Relaxed structures: Fm-3m LiBr(100) on Fm-3m Li2O(111)

3 cells of LiBr(100) on 5 of Li2O(111), with [001] along [1-21]; the film is strained by +2.7% and −1.1% in the plane and −0.2% along its normal. The learned potential PET-MAD placed the film on the substrate, for up to three pairs of terminations. DFT then relaxed up to 6 Å on each side of the interface, with the rest of the substrate held and the rest of the film rigid, and the same atoms of each slab alone.

The interface (21 Br, 91 Li and 35 O atoms), relaxed in r2SCAN+rVV10:
147
Lattice="0 5.5906 0 -8.0693 -2.7953 0 0 0 50.4" pbc="T T F"
Li -8.067 -0.934 7.221
Li -4.84 -0.934 7.221
Li -6.454 1.861 7.221
Li -3.226 1.861 7.221
Li -1.612 4.657 7.221
O -6.453 -0.001 7.848
O -3.225 -0.001 7.848
O -8.067 2.794 7.848
O -4.839 2.794 7.848
O -1.611 2.794 7.848
Li -6.451 -1.863 8.507
Li -8.065 0.932 8.507
Li -4.837 0.932 8.507
Li -1.61 0.932 8.507
Li -3.223 3.727 8.507
Li -6.455 -0.002 9.818
Li -3.227 -0.002 9.818
Li -4.841 2.793 9.818
Li -1.614 2.793 9.818
Li 0 5.588 9.818
O -6.451 -1.864 10.476
O -8.065 0.931 10.476
O -4.837 0.931 10.476
O -1.609 0.931 10.476
O -3.223 3.727 10.476
Li -8.068 -0.934 11.122
Li -4.841 -0.934 11.122
Li -6.454 1.862 11.122
Li -3.227 1.862 11.122
Li -1.613 4.657 11.122
Li -6.455 -1.863 12.428
Li -4.842 0.932 12.428
Li -1.614 0.932 12.428
Li -3.228 3.727 12.428
Li 0 3.727 12.428
O -4.842 -0.932 13.087
O -6.455 1.863 13.087
O -3.228 1.864 13.087
O 0 1.864 13.087
O -1.614 4.659 13.087
Li -6.455 0 13.745
Li -3.228 0 13.745
Li 0 0 13.745
Li -4.842 2.795 13.745
Li -1.614 2.795 13.745
Li -4.842 -0.932 15.063
Li -6.455 1.863 15.063
Li -3.228 1.864 15.063
Li 0 1.864 15.063
Li -1.614 4.659 15.063
O -6.455 0 15.722
O -3.228 0 15.722
O 0 0 15.722
O -4.842 2.795 15.722
O -1.614 2.795 15.722
Li -6.455 -1.863 16.381
Li -4.842 0.932 16.381
Li -1.614 0.932 16.381
Li -3.228 3.727 16.381
Li 0 3.727 16.381
Li -6.455 0 17.699
Li -3.228 0 17.699
Li 0 0 17.699
Li -4.842 2.795 17.699
Li -1.614 2.795 17.699
O -6.455 -1.863 18.357
O -4.842 0.932 18.357
O -1.614 0.932 18.357
O -3.228 3.727 18.357
O 0 3.727 18.357
Li -4.842 -0.932 19.016
Li -6.455 1.863 19.016
Li -3.228 1.864 19.016
Li 0 1.864 19.016
Li -1.614 4.659 19.016
Li -6.456 -1.869 20.329
Li -4.842 0.93 20.328
Li -1.614 0.93 20.328
Li -3.228 3.727 20.328
Li 0.001 3.722 20.329
O -8.066 -0.941 21
O -4.846 -0.933 20.986
O -6.459 1.854 21
O -3.228 1.866 20.977
O -1.609 4.657 20.986
Li -6.454 -0.015 21.645
Li -3.228 0.006 21.638
Li -4.841 2.794 21.641
Li -1.615 2.794 21.64
Li -0.002 5.577 21.645
Li -3.228 1.875 22.95
Li -4.838 -0.934 22.961
Li -6.453 1.841 22.969
Li -0.002 1.841 22.969
Li -1.617 4.656 22.96
O -3.228 0.019 23.594
O -4.833 2.795 23.612
O -1.622 2.795 23.611
O -6.448 -0.031 23.663
O -0.008 5.56 23.663
Li -6.452 -1.916 24.25
Li -4.832 0.941 24.248
Li -1.623 0.941 24.248
Li -0.004 3.675 24.25
Li -3.228 3.765 24.248
Br -3.235 -0.735 26.986
Br -5.92 2.089 26.954
Br -0.548 2.088 26.954
Li -5.941 -0.581 27.069
Li -3.234 2.146 27.133
Li -0.528 5.008 27.07
Li -3.235 -0.746 29.648
Li -5.929 2.075 29.637
Li -0.54 2.074 29.637
Br -5.926 -0.726 29.7
Br -3.234 2.058 29.717
Br -0.543 4.865 29.7
Li -5.924 -0.729 32.398
Br -3.234 -0.729 32.398
Br -5.924 2.066 32.398
Li -3.234 2.066 32.398
Br -0.544 2.066 32.398
Li -0.544 4.861 32.398
Br -5.924 -0.729 35.113
Li -3.234 -0.729 35.113
Li -5.924 2.066 35.113
Br -3.234 2.066 35.113
Li -0.544 2.066 35.113
Br -0.544 4.861 35.113
Li -5.924 -0.729 37.827
Br -3.234 -0.729 37.827
Br -5.924 2.066 37.827
Li -3.234 2.066 37.827
Br -0.544 2.066 37.827
Li -0.544 4.861 37.827
Br -5.921 -0.732 40.498
Br -3.231 2.063 40.498
Br -0.541 4.858 40.498
Li -3.223 -0.72 40.582
Li -5.912 2.075 40.582
Li -0.533 2.075 40.582
Li -5.926 -0.725 43.053
Li -3.236 2.07 43.053
Li -0.546 4.866 43.053
Br -3.236 -0.731 43.283
Br -5.926 2.064 43.283
Br -0.546 2.064 43.283

The strained slab of Fm-3m LiBr(100) alone (21 Br and 21 Li atoms), relaxed in r2SCAN+rVV10:
42
Lattice="0 5.5906 0 -8.0693 -2.7953 0 0 0 30.24" pbc="T T F"
Br -3.236 -0.776 6.95
Br -5.926 2.019 6.95
Br -0.546 2.019 6.95
Li -5.927 -0.774 7.18
Li -3.237 2.021 7.18
Li -0.548 4.817 7.18
Br -5.925 -0.775 9.735
Li -3.236 -0.773 9.651
Li -5.926 2.022 9.651
Br -3.236 2.02 9.735
Li -0.546 2.022 9.651
Br -0.546 4.816 9.735
Li -5.926 -0.774 12.405
Br -3.236 -0.774 12.405
Br -5.926 2.021 12.405
Li -3.236 2.021 12.405
Br -0.547 2.021 12.405
Li -0.547 4.817 12.405
Br -5.926 -0.774 15.12
Li -3.236 -0.774 15.12
Li -5.926 2.021 15.12
Br -3.236 2.021 15.12
Li -0.547 2.021 15.12
Br -0.547 4.817 15.12
Li -5.926 -0.774 17.834
Br -3.236 -0.774 17.834
Br -5.926 2.021 17.834
Li -3.236 2.021 17.834
Br -0.547 2.021 17.834
Li -0.547 4.817 17.834
Br -5.923 -0.777 20.505
Br -3.234 2.018 20.505
Br -0.544 4.814 20.505
Li -3.225 -0.764 20.589
Li -5.915 2.031 20.589
Li -0.535 2.031 20.589
Li -5.928 -0.769 23.06
Li -3.239 2.026 23.06
Li -0.549 4.821 23.06
Br -3.238 -0.776 23.29
Br -5.928 2.02 23.29
Br -0.548 2.02 23.29
